Relaxed structures from a DFT study of gaseous MgFCl; name: chlorofluoromagnesium

They can include metastable forms and fragments. An ion may have rearranged or come apart. Learned potentials proposed many of the starting structures.

The neutral form of MgFCl (1 Cl, 1 F and 1 Mg atoms, singlet), relaxed in ωB97X-D3(BJ):
3
pbc="F F F"
Mg -0.111 0.039 0.073
F -1.514 0.533 0.997
Cl 1.626 -0.573 -1.07

The cation of MgFCl (1 Cl, 1 F and 1 Mg atoms, charge +1, doublet), relaxed in ωB97X-D3(BJ):
3
pbc="F F F"
Mg -0.203 0.048 0.136
F -1.631 0.375 1.024
Cl 1.834 -0.423 -1.159

The anion of MgFCl (1 Cl, 1 F and 1 Mg atoms, charge -1, doublet), relaxed in ωB97X-D3(BJ):
3
pbc="F F F"
Mg -0.392 0.368 -0.457
F -1.255 0.331 1.145
Cl 1.647 -0.699 -0.688
